Relaxed structures: I-42d AgInSe2(101) on R-3 CaPdF6(01-12)

2 cells of AgInSe2(101) on 3 of CaPdF6(01-12), with [1-1-1] along [20-2-1]; the film is strained by +4.5% and +1.8% in the plane and −3.5% along its normal. The learned potential PET-MAD placed the film on the substrate, for up to three pairs of terminations. DFT then relaxed up to 6 Å on each side of the interface, with the rest of the substrate held and the rest of the film rigid, and the same atoms of each slab alone.

The interface (20 Ag, 15 Ca, 90 F, 20 In, 15 Pd and 40 Se atoms), relaxed in r2SCAN+rVV10:
200
Lattice="5.058 5.7043 0 -10.1161 5.7043 0 0 0 57.6" pbc="T T F"
F -6.681 5.679 6.717
F -1.623 5.679 6.717
F 3.435 5.679 6.717
F -3.2 3.657 7.709
F 1.858 3.657 7.709
F -9.078 6.283 7.734
F -4.02 6.283 7.734
F 1.038 6.283 7.734
F -3.2 9.361 7.709
Pd -7.537 5.327 8.35
Pd -2.479 5.327 8.35
Pd 2.579 5.327 8.35
Ca 0.094 2.443 8.477
Ca -4.964 8.148 8.477
Ca 0.094 8.148 8.477
F -1.777 1.287 8.993
F -6.002 4.363 8.961
F -0.944 4.363 8.961
F -6.835 6.991 8.993
F -1.777 6.991 8.993
F -6.002 10.067 8.961
F -8.384 4.961 10.065
F -3.326 4.961 10.065
F 1.732 4.961 10.065
F 0.887 2.137 10.507
F -4.171 7.841 10.507
F 0.887 7.841 10.507
F -1.529 2.762 11.503
F -6.587 8.467 11.503
F -1.529 8.467 11.503
F -5.749 5.86 11.552
F -0.691 5.86 11.552
F 4.367 5.86 11.552
Pd 0 1.829 12.175
Ca -7.587 4.681 12.175
Ca -2.529 4.681 12.175
Ca 2.529 4.681 12.175
Pd -5.058 7.533 12.175
Pd 0 7.533 12.175
F -4.369 3.507 12.787
F 0.689 3.507 12.787
F -8.572 6.613 12.835
F -3.514 6.614 12.835
F 1.544 6.613 12.835
F -4.369 9.211 12.787
F -0.855 1.52 13.859
F -5.913 7.224 13.859
F -0.855 7.224 13.859
F -6.732 4.38 14.253
F -1.674 4.38 14.253
F 3.384 4.38 14.253
F -3.218 2.394 15.325
F 1.84 2.394 15.325
F -4.073 4.991 15.278
F 0.985 4.991 15.278
F -3.218 8.098 15.325
F -4.073 10.695 15.278
Ca 0 1.219 15.938
Pd -2.529 4.071 15.938
Pd 2.529 4.071 15.938
Ca -5.058 6.923 15.938
Ca 0 6.923 15.938
Pd -2.529 9.776 15.938
F -6.899 5.749 16.55
F -1.84 5.749 16.55
F 3.218 5.749 16.55
F -0.985 3.152 16.598
F -6.043 8.856 16.598
F -0.985 8.856 16.598
F -3.384 3.762 17.622
F 1.674 3.762 17.622
F -3.384 9.467 17.622
F -9.261 6.623 18.016
F -4.203 6.623 18.016
F 0.855 6.623 18.016
F -1.544 1.529 19.041
F -6.602 7.233 19.041
F -1.544 7.234 19.041
F -5.747 4.636 19.088
F -0.689 4.636 19.088
F -5.747 10.34 19.088
Pd 0.014 0.608 19.711
Ca -2.535 3.48 19.66
Pd -5.062 6.309 19.696
Pd 0.002 6.302 19.707
Ca -2.551 9.149 19.683
Ca 2.599 3.473 19.822
F -4.381 7.98 20.327
F 0.806 2.214 20.44
F -3.535 5.382 20.372
F -8.532 5.405 20.463
F 0.845 7.881 20.538
F 1.509 5.356 20.558
F -0.9 5.991 21.333
F -5.907 6.007 21.38
F 4.29 6.004 21.427
F -1.5 3.285 21.603
F -1.495 8.605 21.593
F -6.849 8.94 21.943
F -3.736 9.444 22.624
Ca -8.986 6.164 22.82
Ca 0.799 6.42 22.757
F -2.971 6.824 23.072
F -3.29 4.094 23.416
Pd -2.207 8.556 23.365
F -2.323 1.584 23.453
F 0.197 2.468 23.519
Pd -1.53 3.322 23.5
Ca -5.034 6.14 23.5
F -6.603 4.592 23.64
F 1.815 4.761 23.672
F -0.792 5.065 23.678
F -7.168 6.883 23.696
Pd -6.824 9.253 23.905
F -0.564 7.761 23.964
F -5.159 8.177 24.519
F -4.883 10.925 24.538
F -2.795 8.636 25.239
F -1.473 3.323 25.431
F 3.341 3.897 25.872
Se -4.789 4.357 26.054
In -4.559 9.633 26.139
Se -8.427 6.21 26.911
Se 3.212 6.461 26.869
In -2.48 4.419 26.995
Se -0.981 6.482 26.981
In -6.054 5.808 27.72
In 1.142 5.442 27.842
Se -4.732 8.031 28.241
Se -1.909 2.422 28.605
Ag 0.742 1.547 29.045
Ag -2.27 7.481 29.085
Se -6.117 4.064 29.735
Se 1.582 3.927 29.847
Ag -5.941 9.038 30.331
Ag -3.716 3.435 30.487
Se -9.863 5.623 31.044
Se -2.276 5.623 31.044
In -7.373 5.1 31.73
In 0.214 5.1 31.73
Se -6.051 7.29 32.35
Se 1.536 7.29 32.35
In -1.011 1.127 32.98
In -3.541 6.831 32.98
Se 0.251 3.342 33.66
Se -2.278 9.047 33.66
Ag -4.781 2.917 34.296
Ag -7.31 8.621 34.296
Se -3.483 5.143 34.973
Se 4.104 5.143 34.973
Ag -0.961 4.642 35.659
Ag -3.49 10.347 35.659
Se -7.17 6.839 36.289
Se 0.417 6.839 36.289
In -4.679 6.315 36.974
In 2.908 6.315 36.974
Se -0.828 2.801 37.594
Se -3.357 8.505 37.594
In 1.682 2.342 38.224
In -0.847 8.046 38.224
Se -4.642 4.557 38.904
Se 2.945 4.557 38.904
Ag -2.087 4.132 39.54
Ag -4.616 9.836 39.54
Se -8.377 6.358 40.217
Se -0.79 6.358 40.217
Ag -5.855 5.857 40.904
Ag 1.732 5.857 40.904
Se -1.947 2.349 41.533
Se -4.476 8.054 41.533
In 0.543 1.826 42.218
In -1.986 7.53 42.218
Se -5.722 4.016 42.839
Se 1.865 4.016 42.839
In -3.211 3.557 43.469
In -5.74 9.262 43.469
Se -9.536 5.772 44.148
Se -1.949 5.772 44.148
Ag -6.981 5.347 44.785
Ag 0.606 5.347 44.785
Se -3.154 1.869 45.462
Se -5.683 7.573 45.462
Ag -0.632 1.368 46.148
Ag -3.161 7.073 46.148
Se 0.676 3.559 46.753
Se -1.853 9.263 46.753
In -4.463 2.943 47.445
In -6.992 8.647 47.445
Se -3.102 5.128 48.001
Se 4.485 5.128 48.001
In -8.199 4.631 48.787
In -0.612 4.631 48.787
Se -6.79 6.84 49.341
Se 0.797 6.84 49.341
Ag -1.436 1.29 49.534
Ag -3.965 6.995 49.534
Ag 1.283 2.218 50.276
Ag -1.246 7.922 50.276
Se -0.83 3.313 50.97
Se -3.359 9.017 50.97

The strained slab of I-42d AgInSe2(101) alone (20 Ag, 20 In and 40 Se atoms), relaxed in r2SCAN+rVV10:
80
Lattice="5.058 5.7043 0 -10.1161 5.7043 0 0 0 38.4" pbc="T T F"
Se -4.917 4.453 6.682
Se 2.67 4.454 6.682
Se -8.728 6.201 7.624
Se -1.139 6.202 7.624
In -2.784 4.267 8.001
In -5.314 9.97 8.002
In -6.318 5.662 8.458
In 1.271 5.662 8.459
Se -2.366 2.085 9.287
Se -4.894 7.788 9.285
Ag 0.276 1.631 9.738
Ag -2.249 7.333 9.739
Se -6.318 3.986 10.488
Se 1.27 3.987 10.489
Ag -3.814 3.395 11.114
Ag -6.34 9.099 11.111
Se -2.483 5.616 11.793
Se -5.012 11.32 11.793
In -7.58 5.092 12.478
In 0.007 5.092 12.478
Se -6.258 7.282 13.098
Se 1.329 7.282 13.098
In -1.218 1.119 13.728
In -3.748 6.824 13.728
Se 0.044 3.334 14.408
Se -2.485 9.039 14.408
Ag -4.988 2.909 15.044
Ag -7.517 8.613 15.044
Se -3.69 5.135 15.721
Se 3.897 5.135 15.721
Ag -1.168 4.635 16.408
Ag -3.697 10.339 16.408
Se -7.377 6.831 17.037
Se 0.21 6.831 17.037
In -4.886 6.307 17.722
In 2.701 6.307 17.722
Se -1.036 2.793 18.343
Se -3.565 8.497 18.343
In 1.475 2.334 18.973
In -1.054 8.039 18.973
Se -4.849 4.55 19.652
Se 2.738 4.55 19.652
Ag -2.294 4.124 20.289
Ag -4.823 9.828 20.289
Se -8.584 6.35 20.965
Se -0.996 6.35 20.965
Ag -6.062 5.85 21.652
Ag 1.525 5.85 21.652
Se -2.154 2.342 22.281
Se -4.683 8.046 22.281
In 0.336 1.818 22.967
In -2.193 7.523 22.967
Se -5.929 4.008 23.587
Se 1.658 4.008 23.587
In -3.418 3.55 24.217
In -5.947 9.254 24.217
Se -9.743 5.765 24.897
Se -2.156 5.765 24.897
Ag -7.188 5.339 25.533
Ag 0.4 5.339 25.533
Se -5.89 7.565 26.21
Se 1.697 7.565 26.21
Ag -0.839 1.361 26.896
Ag -3.368 7.065 26.896
Se 0.469 3.551 27.501
Se -2.06 9.255 27.501
In -4.67 2.935 28.193
In -7.199 8.64 28.193
Se -3.309 5.121 28.749
Se 4.278 5.121 28.749
In -0.819 4.623 29.535
In -3.348 10.327 29.535
Se -6.997 6.833 30.089
Se 0.59 6.833 30.089
Ag -1.643 1.282 30.282
Ag -4.172 6.987 30.282
Ag 1.076 2.21 31.024
Ag -1.453 7.915 31.024
Se -1.037 3.305 31.718
Se -3.566 9.01 31.718

The interface (20 Ag, 15 Ca, 90 F, 20 In, 15 Pd and 40 Se atoms), relaxed in r2SCAN+rVV10:
200
Lattice="5.058 5.7043 0 -10.1161 5.7043 0 0 0 57.6" pbc="T T F"
F -6.681 5.679 6.654
F -1.623 5.679 6.654
F 3.435 5.679 6.654
F -3.2 3.657 7.646
F 1.858 3.657 7.646
F -3.2 9.361 7.646
F -9.078 6.283 7.671
F -4.02 6.283 7.671
F 1.038 6.283 7.671
Pd -7.537 5.327 8.287
Pd -2.479 5.327 8.287
Pd 2.579 5.327 8.287
Ca 0.094 2.443 8.414
Ca -4.964 8.148 8.414
Ca 0.094 8.148 8.414
F -1.777 1.287 8.93
F -6.002 4.363 8.898
F -0.944 4.363 8.898
F -6.835 6.991 8.93
F -1.777 6.991 8.93
F -6.002 10.067 8.898
F -8.384 4.961 10.002
F -3.326 4.961 10.002
F 1.732 4.961 10.002
F 0.887 2.137 10.444
F -4.171 7.841 10.444
F 0.887 7.841 10.444
F -1.529 2.762 11.439
F -6.587 8.467 11.439
F -1.529 8.467 11.439
F -5.749 5.86 11.489
F -0.691 5.86 11.489
F 4.367 5.86 11.489
Pd 0 1.829 12.111
Ca -7.587 4.681 12.111
Ca -2.529 4.681 12.111
Ca 2.529 4.681 12.111
Pd -5.058 7.533 12.111
Pd 0 7.533 12.111
F -4.369 3.507 12.724
F 0.689 3.507 12.724
F -4.369 9.211 12.724
F -8.572 6.613 12.771
F -3.514 6.614 12.771
F 1.544 6.613 12.771
F -0.855 1.52 13.796
F -5.913 7.224 13.796
F -0.855 7.224 13.796
F -6.732 4.38 14.19
F -1.674 4.38 14.19
F 3.384 4.38 14.19
F -4.073 4.991 15.214
F 0.985 4.991 15.214
F -4.073 10.695 15.214
F -3.218 2.394 15.262
F 1.84 2.394 15.262
F -3.218 8.098 15.262
Ca 0 1.219 15.874
Pd -2.529 4.071 15.874
Pd 2.529 4.071 15.874
Ca -5.058 6.923 15.874
Ca 0 6.923 15.874
Pd -2.529 9.776 15.874
F -0.985 3.152 16.534
F -6.899 5.749 16.487
F -1.84 5.749 16.487
F 3.218 5.749 16.487
F -6.043 8.856 16.534
F -0.985 8.856 16.534
F -3.384 3.762 17.559
F 1.674 3.762 17.559
F -3.384 9.467 17.559
F -9.261 6.623 17.953
F -4.203 6.623 17.953
F 0.855 6.623 17.953
F -1.544 1.529 18.977
F -5.747 4.636 19.025
F -0.689 4.636 19.025
F -6.602 7.233 18.977
F -1.544 7.234 18.977
F -5.747 10.34 19.025
Pd -0.006 0.621 19.639
Pd -5.059 6.293 19.639
Pd 0.019 6.301 19.646
Ca -2.529 9.166 19.646
Ca -2.471 3.46 19.688
Ca 2.556 3.458 19.651
F 0.708 2.295 20.285
F -4.297 7.926 20.286
F 0.823 7.92 20.322
F -3.616 5.263 20.539
F 1.519 5.331 20.457
F -8.623 5.377 20.461
F -6.009 5.98 21.264
F -0.839 5.959 21.319
F 4.159 6.1 21.317
F -1.339 8.679 21.534
F -6.384 9.077 21.599
F -1.676 3.227 21.847
F -3.685 9.333 22.503
F -7.796 7.069 22.774
Ca -4.617 5.535 22.921
Ca -9.515 5.699 22.893
F -2.748 6.708 22.949
F 1.694 3.958 23.136
Ca 0.52 5.845 23.089
Pd -2.143 8.502 23.28
F 2.417 6.927 23.374
Pd -6.849 8.596 23.42
F -6.6 4.588 23.617
F -3.516 3.798 23.733
F -5.301 7.518 23.671
Pd -1.817 2.907 23.769
F -0.146 1.95 23.87
F -0.538 7.676 24.005
F -5.895 10.137 24.105
F -0.983 4.586 24.162
F -2.918 8.444 25.011
F -7.341 8.102 25.2
F -1.987 2.696 25.668
Se 1.625 5.305 26.075
Se -5.377 5.34 26.163
Ag 0.789 2.945 26.438
Ag -1.003 8.648 26.564
Ag 3.746 4.287 27.067
Ag -3.438 4.089 27.188
Se -9.484 6.32 27.458
Se -1.897 6.462 27.576
In -6.911 5.992 28.097
In 0.585 5.958 28.269
Se -5.696 8.236 28.847
Se -3.075 2.381 29.03
In -0.528 1.938 29.397
In -3.179 7.737 29.447
Se -7.007 4.274 30.111
Se 0.574 4.185 30.194
Ag -4.497 3.788 30.763
Ag 3.09 3.788 30.763
Se -3.2 6.014 31.44
Se 4.387 6.014 31.44
Ag -8.265 5.513 32.127
Ag -0.678 5.513 32.127
Se -6.886 7.71 32.756
Se 0.701 7.71 32.756
In -1.867 1.482 33.441
In -4.396 7.186 33.441
Se -0.545 3.672 34.062
Se -3.074 9.376 34.062
In -5.622 3.213 34.692
In 1.966 3.213 34.692
Se -4.359 5.428 35.371
Se 3.228 5.428 35.371
Ag -1.804 5.003 36.008
Ag -4.333 10.707 36.008
Se -8.093 7.229 36.684
Se -0.506 7.229 36.684
Ag -5.572 6.729 37.371
Ag 2.016 6.729 37.371
Se -1.664 3.22 38
Se -4.193 8.925 38
In 0.827 2.697 38.686
In -1.703 8.402 38.686
Se -5.439 4.887 39.306
Se 2.148 4.887 39.306
In -2.928 4.428 39.936
In -5.457 10.133 39.936
Se -9.252 6.644 40.615
Se -1.665 6.644 40.615
Ag -6.697 6.218 41.252
Ag 0.89 6.218 41.252
Se -2.871 2.74 41.929
Se -5.4 8.444 41.929
Ag -0.349 2.239 42.615
Ag -2.878 7.944 42.615
Se -6.557 4.436 43.245
Se 1.03 4.436 43.245
In -4.067 3.912 43.93
In -6.596 9.617 43.93
Se -0.216 0.398 44.55
Se -2.745 6.102 44.55
In -7.821 5.644 45.18
In -0.234 5.644 45.18
Se -6.559 7.859 45.86
Se 1.028 7.859 45.86
Ag -1.481 1.704 46.538
Ag -4.01 7.408 46.538
Se -0.258 3.963 47.166
Se -2.787 9.667 47.166
Ag -5.429 3.128 47.939
Ag 2.158 3.128 47.939
Se -4.043 5.432 48.351
Se 3.543 5.432 48.351
In -1.519 5.067 49.195
In -4.048 10.771 49.195
In -5.38 7.201 49.644
In 2.207 7.201 49.644
Se -7.916 7.231 50.043
Se -0.329 7.231 50.043
Se -1.555 3.204 50.958
Se -4.084 8.909 50.958

The strained slab of I-42d AgInSe2(101) alone (20 Ag, 20 In and 40 Se atoms), relaxed in r2SCAN+rVV10:
80
Lattice="5.058 5.7043 0 -10.1161 5.7043 0 0 0 38.4" pbc="T T F"
Se -5.801 5.188 6.697
Se 1.786 5.188 6.697
Ag 1.193 2.873 7.347
Ag -1.335 8.577 7.347
Ag -3.9 4.285 8.139
Ag 3.686 4.282 8.139
Se -9.522 6.351 8.302
Se -1.934 6.351 8.301
In -6.954 5.901 8.861
In 0.633 5.901 8.861
Se -3.14 2.388 9.663
Se -5.67 8.091 9.663
In -0.604 1.977 10.221
In -3.133 7.682 10.221
Se -7.023 4.226 10.895
Se 0.564 4.226 10.895
Ag -4.512 3.752 11.52
Ag 3.075 3.752 11.52
Se -3.214 5.978 12.197
Se 4.373 5.978 12.197
Ag -8.28 5.478 12.883
Ag -0.693 5.478 12.883
Se -6.901 7.674 13.512
Se 0.686 7.674 13.512
In -1.882 1.446 14.198
In -4.411 7.151 14.198
Se -0.56 3.636 14.818
Se -3.089 9.34 14.818
In -5.636 3.178 15.448
In 1.951 3.178 15.448
Se -4.373 5.393 16.128
Se 3.214 5.393 16.128
Ag -1.818 4.967 16.764
Ag -4.347 10.671 16.764
Se -8.108 7.193 17.441
Se -0.521 7.193 17.441
Ag -5.586 6.693 18.128
Ag 2.001 6.693 18.128
Se -1.678 3.185 18.757
Se -4.207 8.889 18.757
In 0.812 2.662 19.442
In -1.717 8.366 19.442
Se -5.453 4.851 20.063
Se 2.134 4.851 20.063
In -2.942 4.393 20.693
In -5.471 10.097 20.693
Se -9.267 6.608 21.372
Se -1.68 6.608 21.372
Ag -6.712 6.182 22.009
Ag 0.875 6.182 22.009
Se -2.885 2.704 22.685
Se -5.414 8.408 22.685
Ag -0.363 2.204 23.372
Ag -2.892 7.908 23.372
Se -6.572 4.4 24.001
Se 1.015 4.4 24.001
In -4.081 3.877 24.687
In -6.61 9.581 24.687
Se -0.23 0.362 25.307
Se -2.759 6.066 25.307
In -7.836 5.608 25.937
In -0.249 5.608 25.937
Se -6.573 7.823 26.616
Se 1.014 7.823 26.616
Ag -1.495 1.668 27.295
Ag -4.024 7.373 27.295
Se -0.272 3.927 27.923
Se -2.801 9.631 27.923
Ag -5.444 3.092 28.695
Ag 2.143 3.092 28.695
Se -4.058 5.396 29.107
Se 3.529 5.396 29.107
In -1.533 5.031 29.952
In -4.062 10.736 29.952
In -5.395 7.165 30.4
In 2.192 7.165 30.4
Se -7.93 7.196 30.799
Se -0.343 7.196 30.799
Se -1.569 3.168 31.715
Se -4.098 8.873 31.715
